Relaxed point defects in LiCaAs (P4/nmm)

Each is one defect in a periodic cell, named by the atoms that it adds and removes. Nearby atoms may have rearranged, and its site needn't be the most stable one. Unless it was free, the lattice is the bulk crystal's, which may come from another functional.

One interstitial H atom (As16Ca16HLi16, charge +1), loosely relaxed in r2SCAN+rVV10:
49
Lattice="0 8.4631 -6.8654 8.4631 0 -6.8654 -8.4631 0 -6.8654" pbc="T T T"
Ca -1.093 7.323 -18.303
Ca 1.048 5.284 -16.022
As -1.061 3.166 -15.355
As -5.305 7.407 -15.339
As -1.068 7.398 -15.328
As 3.167 7.4 -15.346
Li 1.037 3.201 -13.773
Li -1.064 5.286 -13.755
Li 3.163 5.295 -13.76
Li -3.193 7.402 -13.752
Li 5.298 7.406 -13.754
Li 1.053 7.385 -13.74
As -3.18 5.278 -12.153
As 5.283 5.294 -12.151
As 0.955 1.052 -12.127
As 1.051 5.284 -12.147
H 2.549 1.054 -12.002
Ca -5.288 3.167 -11.472
Ca -1.069 7.396 -11.477
Ca 3.172 7.407 -11.471
Ca -1.087 3.249 -11.438
Ca 3.205 3.283 -11.442
Ca -5.258 7.292 -11.444
Ca -3.157 1.055 -9.175
Ca 5.259 1.054 -9.178
Ca 1.05 5.287 -9.157
Ca 1.041 1.052 -9.063
Ca -3.179 5.282 -9.137
Ca 5.284 5.288 -9.14
As -5.306 3.163 -8.474
As -1.067 3.17 -8.466
As 3.167 3.166 -8.477
As -1.063 7.401 -8.49
Li -5.245 1.054 -6.966
Li 7.352 1.053 -6.974
Li -1.089 1.054 -6.88
Li 3.195 1.053 -6.884
Li -3.193 3.17 -6.886
Li 1.052 3.187 -6.875
Li 5.298 3.164 -6.89
Li -1.063 5.285 -6.889
Li 3.163 5.275 -6.896
Li 1.036 7.369 -6.907
As -3.231 1.055 -5.281
As 1.051 1.055 -5.313
As 5.357 1.054 -5.285
As 1.052 5.289 -5.282
Ca -1.069 3.175 -4.612
Ca 1.048 1.052 -2.345

One interstitial H atom (As32Ca32HLi32, charge -1), relaxed in r2SCAN+rVV10:
97
Lattice="0 0 -13.7308 8.4631 8.4631 -6.8654 8.4631 -8.4631 -6.8654" pbc="T T T"
Ca 15.879 -1.039 -25.199
Ca 13.764 1.057 -22.853
As 11.634 -5.281 -22.22
As 11.634 -1.063 -22.173
As 11.634 3.177 -22.173
Li 9.522 -5.28 -20.609
Li 11.637 -3.213 -20.569
Li 9.512 -1.066 -20.595
Li 13.76 -1.066 -20.596
Li 11.637 1.057 -20.596
Li 9.513 3.181 -20.595
Li 9.522 7.396 -20.609
As 9.444 -7.405 -19.133
As 9.527 -3.188 -18.994
As 9.519 1.058 -19.019
As 13.759 1.058 -19.019
As 9.527 5.304 -18.994
Ca 7.417 -5.308 -18.333
Ca 7.41 -1.064 -18.324
Ca 11.637 -1.07 -18.338
Ca 7.41 3.179 -18.324
Ca 11.637 3.185 -18.338
Ca 5.295 -3.179 -16.003
Ca 9.537 -3.187 -15.994
Ca 13.733 -3.185 -15.992
Ca 5.297 1.057 -15.976
Ca 9.528 1.057 -16.023
Ca 13.743 1.057 -16.023
Ca 5.294 5.293 -16.002
Ca 9.537 5.301 -15.994
As 3.171 -1.069 -15.355
As 7.416 -5.295 -15.332
As 7.422 -1.068 -15.338
As 15.848 -1.069 -15.339
As 11.634 -1.045 -15.332
As 7.421 3.181 -15.338
As 11.634 3.159 -15.332
As 7.416 7.408 -15.332
As 11.635 -5.212 -15.194
Li 7.444 -7.406 -13.758
Li 3.174 1.056 -13.781
Li 7.446 1.057 -13.765
Li 15.828 1.057 -13.766
Li 5.297 -5.282 -13.73
Li 9.511 -5.291 -13.717
Li 7.409 -3.171 -13.73
Li 3.174 -3.136 -13.703
Li 11.637 -3.134 -13.695
Li 5.287 -1.068 -13.743
Li 9.524 -1.054 -13.73
Li 13.747 -1.054 -13.73
Li 11.637 1.057 -13.73
Li 5.287 3.182 -13.743
Li 9.524 3.169 -13.73
Li 13.747 3.169 -13.73
Li 11.636 5.248 -13.696
Li 7.409 5.285 -13.73
Li 9.511 7.406 -13.717
As 5.37 1.057 -12.266
As 9.514 -7.405 -12.106
As 5.287 -3.16 -12.129
As 9.514 -3.155 -12.122
As 13.765 -3.156 -12.122
As 9.537 1.058 -12.128
As 13.74 1.058 -12.129
As 5.287 5.276 -12.129
As 9.514 5.271 -12.122
Ca 7.402 -5.283 -11.458
Ca 11.638 -5.281 -11.485
Ca 7.394 -1.041 -11.466
Ca 7.393 3.156 -11.466
Ca 7.402 7.399 -11.458
Ca 11.637 -1.05 -11.437
Ca 3.176 -0.884 -11.397
Ca 3.175 3 -11.397
Ca 11.637 3.165 -11.438
H 3.172 1.056 -10.299
Ca 1.23 1.058 -9.198
Ca 5.116 1.057 -9.197
Ca 9.511 -7.406 -9.11
Ca 5.27 -3.164 -9.126
Ca 9.514 -3.17 -9.137
Ca 9.507 1.057 -9.123
Ca 9.513 5.285 -9.137
As 7.384 -5.281 -8.473
As 7.389 -1.056 -8.466
As 7.389 3.169 -8.466
As 3.173 -1.137 -8.329
Li 7.402 -3.178 -6.865
Li 5.298 -1.057 -6.851
Li 7.367 1.057 -6.892
Li 5.298 3.172 -6.851
Li 7.402 5.292 -6.865
Li 3.174 1.058 -6.814
As 5.301 -3.192 -5.257
As 5.302 1.058 -5.24
Ca 3.174 -1.067 -4.62

One interstitial H atom (As32Ca32HLi32, atomic moments summing to 0.5 μB), relaxed in r2SCAN+rVV10:
97
Lattice="0 0 -13.7308 8.4631 8.4631 -6.8654 8.4631 -8.4631 -6.8654" pbc="T T T"
Ca 15.88 -1.039 -25.197
Ca 13.769 1.058 -22.846
As 11.635 -5.28 -22.216
As 11.635 -1.061 -22.169
As 11.635 3.177 -22.17
Li 9.524 -5.28 -20.61
Li 11.637 -3.216 -20.562
Li 9.511 -1.068 -20.598
Li 13.763 -1.067 -20.598
Li 11.637 1.058 -20.591
Li 9.512 3.184 -20.598
Li 9.523 7.397 -20.61
As 9.451 -7.405 -19.135
As 9.529 -3.193 -18.995
As 9.52 1.058 -19.019
As 13.758 1.058 -19.019
As 9.529 5.31 -18.995
Ca 7.417 -5.307 -18.331
Ca 7.41 -1.066 -18.328
Ca 11.638 -1.075 -18.343
Ca 7.41 3.183 -18.328
Ca 11.638 3.192 -18.343
Ca 5.297 -3.178 -15.996
Ca 9.539 -3.185 -15.995
Ca 13.732 -3.184 -15.993
Ca 5.298 1.058 -15.979
Ca 9.529 1.058 -16.018
Ca 13.743 1.058 -16.019
Ca 5.297 5.294 -15.996
Ca 9.539 5.3 -15.995
As 3.172 -1.067 -15.35
As 7.423 -5.296 -15.329
As 7.423 -1.067 -15.337
As 15.848 -1.067 -15.338
As 11.635 -1.046 -15.332
As 7.423 3.183 -15.337
As 11.635 3.162 -15.332
As 7.423 7.412 -15.329
As 11.636 -5.216 -15.19
Li 7.448 -7.405 -13.753
Li 3.174 1.058 -13.776
Li 7.446 1.058 -13.759
Li 15.829 1.058 -13.76
Li 5.3 -5.28 -13.733
Li 9.512 -5.291 -13.722
Li 7.411 -3.168 -13.726
Li 3.174 -3.13 -13.697
Li 11.637 -3.132 -13.692
Li 5.287 -1.066 -13.744
Li 9.526 -1.053 -13.733
Li 13.748 -1.053 -13.733
Li 11.637 1.058 -13.725
Li 5.287 3.183 -13.744
Li 9.526 3.169 -13.733
Li 13.748 3.169 -13.733
Li 11.637 5.249 -13.692
Li 7.411 5.285 -13.726
Li 9.512 7.407 -13.722
As 5.363 1.058 -12.268
As 9.514 -7.405 -12.109
As 5.286 -3.154 -12.13
As 9.514 -3.153 -12.121
As 13.764 -3.153 -12.121
As 9.534 1.059 -12.126
As 13.743 1.058 -12.126
As 5.286 5.271 -12.13
As 9.514 5.269 -12.121
Ca 7.403 -5.281 -11.463
Ca 11.638 -5.279 -11.481
Ca 7.395 -1.04 -11.464
Ca 7.395 3.157 -11.464
Ca 7.403 7.397 -11.463
Ca 11.637 -1.048 -11.439
Ca 3.175 -0.892 -11.386
Ca 3.175 3.008 -11.385
Ca 11.637 3.165 -11.439
H 3.174 1.058 -10.297
Ca 1.226 1.058 -9.206
Ca 5.122 1.058 -9.205
Ca 9.512 -7.405 -9.113
Ca 5.269 -3.164 -9.128
Ca 9.512 -3.169 -9.13
Ca 9.503 1.058 -9.116
Ca 9.512 5.285 -9.13
As 7.385 -5.28 -8.472
As 7.385 -1.051 -8.463
As 7.385 3.167 -8.463
As 3.173 -1.131 -8.324
Li 7.401 -3.178 -6.86
Li 5.298 -1.056 -6.856
Li 7.363 1.058 -6.887
Li 5.298 3.172 -6.856
Li 7.401 5.295 -6.86
Li 3.175 1.058 -6.809
As 5.301 -3.193 -5.255
As 5.301 1.058 -5.243
Ca 3.175 -1.067 -4.615
